Relaxed structures: Co(0001) on MgO(110) (rock salt structure)

The metal film is strained to fit the substrate, and the learned potential PET-MAD placed it. DFT then relaxed the substrate's upper half and the film's two nearest planes, with the rest of the film rigid.

The substrate's slab alone (30 Mg and 30 O atoms), relaxed in r2SCAN+rVV10:
60
Lattice="-5.9329 4.1952 0 -2.9665 -8.3904 0 0 0 26.373" pbc="T T F"
O -2.969 -6.29 5.5
O -5.936 -2.095 5.5
O -2.969 -2.095 5.5
O -5.936 2.1 5.5
O -2.969 2.1 5.5
Mg -5.935 -4.196 5.569
Mg -2.969 -4.196 5.569
Mg -5.935 0 5.569
Mg -2.969 0 5.569
Mg -0.002 0 5.569
Mg -4.451 -6.293 6.871
O -7.418 -4.195 6.916
O -4.451 -4.195 6.916
O -1.485 -4.195 6.916
Mg -7.417 -2.098 6.871
Mg -4.451 -2.098 6.871
Mg -1.484 -2.098 6.871
O -4.452 0 6.916
O -1.485 0 6.916
Mg -4.451 2.097 6.871
O -2.966 -6.293 8.44
Mg -5.933 -4.195 8.44
Mg -2.966 -4.195 8.44
O -5.933 -2.098 8.44
O -2.966 -2.098 8.44
Mg -5.933 0 8.44
Mg -2.966 0 8.44
Mg 0 0 8.44
O -5.933 2.098 8.44
O -2.966 2.098 8.44
Mg -4.451 -6.293 9.87
O -7.417 -4.195 9.888
O -4.451 -4.195 9.888
O -1.484 -4.195 9.888
Mg -7.417 -2.098 9.87
Mg -4.451 -2.098 9.87
Mg -1.484 -2.098 9.87
O -4.451 0 9.888
O -1.484 0 9.888
Mg -4.451 2.098 9.87
O -2.968 -6.293 11.402
O -5.935 -2.098 11.402
O -2.968 -2.098 11.402
O -5.935 2.098 11.402
O -2.968 2.098 11.402
Mg -5.935 -4.195 11.456
Mg -2.968 -4.195 11.456
Mg -5.935 0 11.456
Mg -2.968 0 11.456
Mg -0.002 0 11.456
Mg -4.452 -6.293 12.739
Mg -7.418 -2.098 12.739
Mg -4.452 -2.098 12.739
Mg -1.485 -2.098 12.739
Mg -4.452 2.098 12.739
O -7.418 -4.195 12.82
O -4.452 -4.195 12.82
O -1.485 -4.195 12.82
O -4.452 0 12.82
O -1.485 0 12.82

The strained film alone (48 Co atoms), relaxed in r2SCAN+rVV10:
48
Lattice="-5.9329 4.1952 0 -2.9665 -8.3904 0 0 0 26.373" pbc="T T F"
Co -3.829 -7.072 15.148
Co -5.807 -5.674 15.148
Co -3.582 -4.625 15.148
Co -7.785 -4.275 15.148
Co -1.357 -3.576 15.148
Co -5.56 -3.226 15.148
Co -3.335 -2.178 15.148
Co -7.538 -1.828 15.148
Co -1.11 -1.129 15.148
Co -5.313 -0.779 15.148
Co -3.088 0.27 15.148
Co -5.065 1.668 15.148
Co -4.398 -5.78 17.082
Co -2.174 -4.731 17.082
Co -6.376 -4.381 17.082
Co -4.151 -3.332 17.082
Co -8.354 -2.983 17.082
Co -1.926 -2.283 17.082
Co -6.129 -1.934 17.082
Co -3.904 -0.885 17.082
Co -1.679 0.164 17.082
Co -5.881 0.513 17.082
Co -3.657 1.562 17.082
Co -5.634 2.961 17.082
Co -3.836 -7.075 19.137
Co -5.813 -5.677 19.137
Co -3.588 -4.628 19.137
Co -7.791 -4.279 19.137
Co -1.363 -3.579 19.137
Co -5.566 -3.23 19.137
Co -3.341 -2.181 19.137
Co -7.543 -1.831 19.137
Co -1.116 -1.132 19.137
Co -5.319 -0.783 19.137
Co -3.094 0.266 19.137
Co -5.072 1.665 19.137
Co -4.412 -5.793 21.141
Co -2.187 -4.745 21.141
Co -6.39 -4.395 21.141
Co -4.165 -3.346 21.141
Co -8.368 -2.997 21.141
Co -1.94 -2.297 21.141
Co -6.143 -1.948 21.141
Co -3.918 -0.899 21.141
Co -1.693 0.15 21.141
Co -5.896 0.499 21.141
Co -3.671 1.548 21.141
Co -5.648 2.946 21.141
